Relaxed structures: Fm-3m LaBi(100) on R-3 Y6WO12(11-20)

5 cells of LaBi(100) on 2 of Y6WO12(11-20), with [001] along [1-10-1]; the film is strained by −0.4% and −4.6% in the plane and +0.4% along its normal. The learned potential PET-MAD placed the film on the substrate, for up to three pairs of terminations. DFT then relaxed up to 6 Å on each side of the interface, with the rest of the substrate held and the rest of the film rigid, and the same atoms of each slab alone.

The interface (20 Bi, 20 La, 96 O, 8 W and 48 Y atoms), relaxed in r2SCAN+rVV10:
192
Lattice="6.4185 0 0 2.5511 16.278 0 0 0 44.8" pbc="T T F"
Y 4.058 0.94 6.875
O 1.242 7.071 6.87
Y 2.125 9.079 6.875
O 5.726 15.21 6.87
O 2.212 1.474 7.617
O 5.062 2.821 7.594
O 6.696 9.613 7.617
O 3.128 10.96 7.594
Y 5.689 7.634 7.759
Y 3.756 15.773 7.759
O 4.864 5.542 7.886
O 2.93 13.681 7.886
O 3.515 8.029 8.053
O 8 16.168 8.053
Y 2.58 5.819 8.16
Y 7.065 13.958 8.16
O 0.835 4.333 8.521
O 5.32 12.472 8.521
W 5.476 4.03 8.899
W 3.542 12.169 8.899
O 3.512 3.974 9.472
O 7.997 12.113 9.472
Y 1.96 2.304 9.7
Y 6.445 10.443 9.7
O 1.134 0.105 9.783
O 5.619 8.244 9.783
O 6.051 2.58 10.1
O 2.262 6.584 10.106
O 4.117 10.719 10.1
O 6.747 14.723 10.106
Y 5.442 0.359 10.42
Y 3.508 8.498 10.42
O 5.586 5.128 10.599
O 3.653 13.267 10.599
O 3.431 0.95 10.933
O 1.497 9.089 10.933
Y 6.74 7.112 11.251
Y 4.806 15.251 11.251
Y 3.251 5.057 11.498
Y 7.736 13.196 11.498
O 2.039 3.118 11.773
O 6.524 11.257 11.773
O 4.267 7.066 12.204
O 8.752 15.205 12.204
Y 6.444 3.763 12.352
Y 4.51 11.902 12.352
O 1.277 5.663 12.557
O 5.762 13.802 12.557
O 5.856 1.503 12.718
O 3.923 9.642 12.718
Y 3.479 1.859 12.969
O 4.34 3.975 13.022
Y 7.964 9.998 12.969
O 2.406 12.114 13.022
O 1.858 0.17 13.285
O 6.343 8.309 13.285
W 0 0 13.799
W 4.485 8.139 13.799
O 2.627 7.97 14.313
O 7.112 16.108 14.313
O 6.563 4.164 14.576
Y 1.006 6.28 14.629
O 4.63 12.303 14.576
Y 5.49 14.419 14.629
O 5.047 6.636 14.88
O 3.113 14.775 14.88
O 3.208 2.477 15.041
O 7.693 10.616 15.041
Y 4.46 4.377 15.246
Y 2.526 12.515 15.246
O 0.217 1.073 15.395
O 4.702 9.213 15.395
O 2.456 5.013 15.818
O 6.941 13.152 15.818
Y 1.284 3.069 16.076
Y 5.769 11.208 16.076
Y 4.167 1.001 16.391
Y 2.234 9.14 16.391
O 7.481 7.196 16.648
O 5.547 15.335 16.648
O 5.234 2.996 17.072
O 3.3 11.135 17.072
Y 5.477 7.832 17.221
Y 3.543 15.971 17.221
O 2.244 1.593 17.425
O 6.728 9.732 17.425
O 4.889 5.573 17.586
O 2.956 13.712 17.586
Y 2.512 5.929 17.837
Y 6.997 14.068 17.837
O 3.373 8.044 17.89
O 7.858 16.183 17.89
O 0.891 4.239 18.154
O 5.376 12.378 18.154
W 5.452 4.069 18.668
W 3.518 12.209 18.668
O 3.594 3.9 19.181
O 8.079 12.039 19.181
O 1.112 0.095 19.445
O 5.596 8.234 19.445
Y 1.972 2.21 19.497
Y 6.457 10.349 19.497
O 6.014 2.566 19.749
O 4.08 10.705 19.749
O 2.241 6.546 19.91
O 6.726 14.685 19.91
Y 5.426 0.307 20.114
Y 3.493 8.446 20.114
O 5.669 5.143 20.263
O 3.735 13.282 20.263
O 3.405 0.929 20.641
O 1.506 9.114 20.763
Y 6.732 7.151 21
Y 4.748 15.303 20.953
Y 3.219 5.084 21.245
Y 7.62 13.226 21.242
O 2.06 3.134 21.509
O 6.423 11.223 21.586
O 2.385 15.209 21.818
O 4.423 7.076 21.876
Y 6.459 3.754 21.996
Y 4.412 11.909 22.069
O 5.835 1.517 22.366
O 1.306 5.655 22.361
O 5.679 13.781 22.355
O 3.882 9.6 22.604
Y 3.525 1.803 22.663
O 4.372 3.981 22.7
O 2.284 12.097 22.73
Y 7.919 9.976 22.827
O 1.812 0.223 23.032
O 6.443 8.217 23.079
W 6.272 0.014 23.501
W 4.527 8.078 23.554
O 7.036 15.95 23.733
O 2.871 7.511 24.036
O 6.653 4.013 24.226
O 4.35 12.353 24.315
Y 5.255 14.591 24.292
O 3.013 14.766 24.437
Y 1.125 6.113 24.476
O 3.426 2.386 24.717
O 5.266 6.541 24.779
Y 4.505 4.281 24.856
Y 2.208 12.765 24.863
O 7.705 10.77 24.961
O 6.43 1.028 25.102
O 4.867 9.12 25.11
Y 1.482 2.696 25.366
Y 5.68 11.173 25.453
O 6.462 13.376 25.714
O 2.474 4.739 25.752
La 5.16 7.593 27.014
La 5.863 0.836 27.621
Bi 5.74 4.159 27.842
Bi 1.955 7.552 27.796
Bi 2.645 0.905 27.881
Bi 2.526 13.861 28.031
La 5.73 13.9 27.982
La 2.524 4.439 28.111
La 2.191 10.655 28.187
Bi 5.378 10.628 28.353
Bi 5.86 0.924 31.205
La 2.654 0.909 31.273
La 5.694 4.185 31.295
La 2.303 7.432 31.285
Bi 5.5 7.407 31.299
La 2.194 13.969 31.348
Bi 2.484 4.174 31.382
Bi 2.225 10.688 31.393
Bi 5.415 13.937 31.368
La 5.439 10.654 31.491
Bi 2.63 0.911 34.658
La 5.841 0.913 34.691
La 2.501 4.169 34.691
Bi 5.708 4.166 34.658
Bi 2.367 7.422 34.658
La 5.578 7.424 34.691
La 2.237 10.68 34.691
Bi 5.445 10.677 34.658
La 5.315 13.935 34.691
Bi 8.522 13.933 34.658
La 2.633 0.917 37.877
La 5.711 4.173 37.877
La 2.37 7.429 37.877
La 5.448 10.684 37.877
La 8.525 13.94 37.877
Bi 5.843 0.917 38.01
Bi 2.502 4.172 38.01
Bi 5.58 7.428 38.01
Bi 2.239 10.684 38.01
Bi 5.317 13.939 38.01

The strained slab of Fm-3m LaBi(100) alone (20 Bi and 20 La atoms), relaxed in r2SCAN+rVV10:
40
Lattice="6.4185 0 0 2.5511 16.278 0 0 0 23.04" pbc="T T F"
Bi 2.575 0.881 6.468
Bi 5.653 4.136 6.468
Bi 2.312 7.392 6.468
Bi 5.39 10.647 6.469
Bi 8.468 13.903 6.468
La 5.785 0.88 6.633
La 2.444 4.136 6.633
La 5.522 7.391 6.633
La 2.181 10.647 6.633
La 5.258 13.903 6.633
La 5.652 4.134 9.85
La 2.311 7.39 9.849
La 8.466 13.901 9.849
La 2.574 0.879 9.85
Bi 5.783 0.879 9.886
Bi 2.443 4.134 9.886
Bi 5.521 7.39 9.886
Bi 2.18 10.646 9.886
La 5.389 10.646 9.851
Bi 5.257 13.901 9.886
Bi 2.574 0.876 13.172
La 5.785 0.879 13.206
La 2.444 4.134 13.206
Bi 5.651 4.132 13.172
Bi 2.31 7.388 13.172
La 5.522 7.39 13.206
La 2.181 10.646 13.206
Bi 5.388 10.643 13.172
La 5.258 13.901 13.206
Bi 8.466 13.899 13.172
La 2.577 0.883 16.392
La 5.654 4.139 16.392
La 2.313 7.394 16.392
La 5.391 10.65 16.392
La 8.469 13.906 16.392
Bi 5.787 0.883 16.525
Bi 2.446 4.138 16.525
Bi 5.523 7.394 16.525
Bi 2.183 10.649 16.525
Bi 5.26 13.905 16.525
